Relaxed structures: TaPd2

Films of TaPd2 with (001) faces were cut to different thicknesses. Each has the bulk's composition, and bare surfaces. The in-plane lattice was held at the bulk's, and all atoms relaxed.

TaPd2 (I4/mmm), relaxed in PBEsol (our DFT code):
{"group": "I4/mmm", "cell": {"a": 3.338, "c": 8.364}, "sites": [["Pd", "4e", 0, 0, 0.3369], ["Ta", "2a", 0, 0, 0]]}

TaPd2 (I4/mmm), relaxed in optPBE-vdW (VASP):
{"group": "I4/mmm", "cell": {"a": 3.389, "c": 8.494}, "sites": [["Pd", "4e", 0, 0, 0.3376], ["Ta", "2a", 0, 0, 0]]}

TaPd2 (I4/mmm), relaxed in r2SCAN+SOC (our DFT code):
{"group": "I4/mmm", "cell": {"a": 3.355, "c": 8.413}, "sites": [["Pd", "4e", 0, 0, 0.3374], ["Ta", "2a", 0, 0, 0]]}

TaPd2 (I4/mmm), relaxed in optB88-vdW (CP2K):
{"group": "I4/mmm", "cell": {"a": 3.382, "c": 8.474}, "sites": [["Pd", "4e", 0, 0, 0.3378], ["Ta", "2a", 0, 0, 0]]}

The (001) surface of TaPd2 (I4/mmm), 4.2 Å film, relaxed in r2SCAN (our DFT code):
3
Lattice="3.3554 0 0 0 3.3554 0 0 0 15.7276" pbc="T T F"
Pd 0 0 6.436
Ta 1.678 1.678 7.864
Pd 0 0 9.291

The (001) surface of TaPd2 (I4/mmm), 4.2 Å film, relaxed in PBEsol (our DFT code):
3
Lattice="3.3377 0 0 0 3.3377 0 0 0 15.7276" pbc="T T F"
Pd 0 0 6.446
Ta 1.669 1.669 7.864
Pd 0 0 9.281

The (001) surface of TaPd2 (I4/mmm), 4.2 Å film, relaxed in optPBE-vdW (VASP):
3
Lattice="3.3885 0 0 0 3.3885 0 0 0 15.7276" pbc="T T F"
Pd 0 0 6.418
Ta 1.694 1.694 7.864
Pd 0 0 9.31

The (001) surface of TaPd2 (I4/mmm), 4.2 Å film, relaxed in r2SCAN+SOC (our DFT code):
3
Lattice="3.3546 0 0 0 3.3546 0 0 0 15.7276" pbc="T T F"
Pd 0 0 6.438
Ta 1.677 1.677 7.864
Pd 0 0 9.29

The (001) surface of TaPd2 (I4/mmm), 4.2 Å film, relaxed in optB88-vdW (CP2K):
3
Lattice="3.3824 0 0 0 3.3824 0 0 0 15.7276" pbc="T T F"
Pd 0 0 6.426
Ta 1.691 1.691 7.864
Pd 0 0 9.302

The (001) surface of TaPd2 (I4/mmm), 8.4 Å film, relaxed in r2SCAN (our DFT code):
6
Lattice="3.3554 0 0 0 3.3554 0 0 0 19.9094" pbc="T T F"
Pd 0 0 6.525
Ta 1.678 1.678 7.86
Pd 0 0 9.254
Pd 1.678 1.678 10.656
Ta 0 0 12.05
Pd 1.678 1.678 13.384

The (001) surface of TaPd2 (I4/mmm), 8.4 Å film, relaxed in PBEsol (our DFT code):
6
Lattice="3.3377 0 0 0 3.3377 0 0 0 19.9094" pbc="T T F"
Pd 0 0 6.55
Ta 1.669 1.669 7.871
Pd 0 0 9.263
Pd 1.669 1.669 10.646
Ta 0 0 12.039
Pd 1.669 1.669 13.359

The (001) surface of TaPd2 (I4/mmm), 8.4 Å film, relaxed in optPBE-vdW (VASP):
6
Lattice="3.3885 0 0 0 3.3885 0 0 0 19.9094" pbc="T T F"
Pd 0 0 6.484
Ta 1.694 1.694 7.84
Pd 0 0 9.244
Pd 1.694 1.694 10.665
Ta 0 0 12.069
Pd 1.694 1.694 13.425

The (001) surface of TaPd2 (I4/mmm), 8.4 Å film, relaxed in r2SCAN+SOC (our DFT code):
6
Lattice="3.3546 0 0 0 3.3546 0 0 0 19.9094" pbc="T T F"
Pd 0 0 6.525
Ta 1.677 1.677 7.86
Pd 0 0 9.252
Pd 1.677 1.677 10.658
Ta 0 0 12.05
Pd 1.677 1.677 13.384

The (001) surface of TaPd2 (I4/mmm), 8.4 Å film, relaxed in optB88-vdW (CP2K):
6
Lattice="3.3824 0 0 0 3.3824 0 0 0 19.9094" pbc="T T F"
Pd 0 0 6.497
Ta 1.691 1.691 7.844
Pd 0 0 9.245
Pd 1.691 1.691 10.665
Ta 0 0 12.065
Pd 1.691 1.691 13.412

The (001) surface of TaPd2 (I4/mmm), 12.5 Å film, relaxed in r2SCAN (our DFT code):
9
Lattice="3.3554 0 0 0 3.3554 0 0 0 24.0913" pbc="T T F"
Pd 0 0 6.507
Ta 1.678 1.678 7.856
Pd 0 0 9.231
Pd 1.678 1.678 10.669
Ta 0 0 12.046
Pd 1.678 1.678 13.422
Pd 0 0 14.86
Ta 1.678 1.678 16.236
Pd 0 0 17.585

The (001) surface of TaPd2 (I4/mmm), 12.5 Å film, relaxed in PBEsol (our DFT code):
9
Lattice="3.3377 0 0 0 3.3377 0 0 0 24.0913" pbc="T T F"
Pd 0 0 6.542
Ta 1.669 1.669 7.878
Pd 0 0 9.251
Pd 1.669 1.669 10.673
Ta 0 0 12.046
Pd 1.669 1.669 13.419
Pd 0 0 14.84
Ta 1.669 1.669 16.213
Pd 0 0 17.55

The (001) surface of TaPd2 (I4/mmm), 12.5 Å film, relaxed in optPBE-vdW (VASP):
9
Lattice="3.3885 0 0 0 3.3885 0 0 0 24.0913" pbc="T T F"
Pd 0 0 6.446
Ta 1.694 1.694 7.817
Pd 0 0 9.201
Pd 1.694 1.694 10.657
Ta 0 0 12.046
Pd 1.694 1.694 13.435
Pd 0 0 14.891
Ta 1.694 1.694 16.274
Pd 0 0 17.645

The (001) surface of TaPd2 (I4/mmm), 12.5 Å film, relaxed in r2SCAN+SOC (our DFT code):
9
Lattice="3.3546 0 0 0 3.3546 0 0 0 24.0913" pbc="T T F"
Pd 0 0 6.507
Ta 1.677 1.677 7.855
Pd 0 0 9.23
Pd 1.677 1.677 10.67
Ta 0 0 12.046
Pd 1.677 1.677 13.421
Pd 0 0 14.861
Ta 1.677 1.677 16.236
Pd 0 0 17.584

The (001) surface of TaPd2 (I4/mmm), 12.5 Å film, relaxed in optB88-vdW (CP2K):
9
Lattice="3.3824 0 0 0 3.3824 0 0 0 24.0913" pbc="T T F"
Pd 0 0 6.462
Ta 1.691 1.691 7.824
Pd 0 0 9.205
Pd 1.691 1.691 10.662
Ta 0 0 12.046
Pd 1.691 1.691 13.429
Pd 0 0 14.886
Ta 1.691 1.691 16.267
Pd 0 0 17.629

The (001) surface of TaPd2 (I4/mmm), 16.7 Å film, relaxed in r2SCAN (our DFT code):
12
Lattice="3.3554 0 0 0 3.3554 0 0 0 28.2731" pbc="T T F"
Pd 0 0 6.487
Ta 1.678 1.678 7.844
Pd 0 0 9.216
Pd 1.678 1.678 10.654
Ta 0 0 12.04
Pd 1.678 1.678 13.4
Pd 0 0 14.873
Ta 1.678 1.678 16.233
Pd 0 0 17.619
Pd 1.678 1.678 19.057
Ta 0 0 20.43
Pd 1.678 1.678 21.786

The (001) surface of TaPd2 (I4/mmm), 16.7 Å film, relaxed in PBEsol (our DFT code):
12
Lattice="3.3377 0 0 0 3.3377 0 0 0 28.2731" pbc="T T F"
Pd 0 0 6.536
Ta 1.669 1.669 7.878
Pd 0 0 9.249
Pd 1.669 1.669 10.669
Ta 0 0 12.051
Pd 1.669 1.669 13.407
Pd 0 0 14.866
Ta 1.669 1.669 16.222
Pd 0 0 17.604
Pd 1.669 1.669 19.024
Ta 0 0 20.395
Pd 1.669 1.669 21.738

The (001) surface of TaPd2 (I4/mmm), 16.7 Å film, relaxed in optPBE-vdW (VASP):
12
Lattice="3.3885 0 0 0 3.3885 0 0 0 28.2731" pbc="T T F"
Pd 0 0 6.406
Ta 1.694 1.694 7.785
Pd 0 0 9.166
Pd 1.694 1.694 10.622
Ta 0 0 12.021
Pd 1.694 1.694 13.392
Pd 0 0 14.881
Ta 1.694 1.694 16.252
Pd 0 0 17.651
Pd 1.694 1.694 19.108
Ta 0 0 20.488
Pd 1.694 1.694 21.867

The (001) surface of TaPd2 (I4/mmm), 16.7 Å film, relaxed in r2SCAN+SOC (our DFT code):
12
Lattice="3.3546 0 0 0 3.3546 0 0 0 28.2731" pbc="T T F"
Pd 0 0 6.489
Ta 1.677 1.677 7.843
Pd 0 0 9.216
Pd 1.677 1.677 10.655
Ta 0 0 12.04
Pd 1.677 1.677 13.4
Pd 0 0 14.873
Ta 1.677 1.677 16.233
Pd 0 0 17.618
Pd 1.677 1.677 19.058
Ta 0 0 20.43
Pd 1.677 1.677 21.784

The (001) surface of TaPd2 (I4/mmm), 16.7 Å film, relaxed in optB88-vdW (CP2K):
12
Lattice="3.3824 0 0 0 3.3824 0 0 0 28.2731" pbc="T T F"
Pd 0 0 6.43
Ta 1.691 1.691 7.798
Pd 0 0 9.176
Pd 1.691 1.691 10.632
Ta 0 0 12.025
Pd 1.691 1.691 13.392
Pd 0 0 14.882
Ta 1.691 1.691 16.248
Pd 0 0 17.641
Pd 1.691 1.691 19.097
Ta 0 0 20.475
Pd 1.691 1.691 21.843
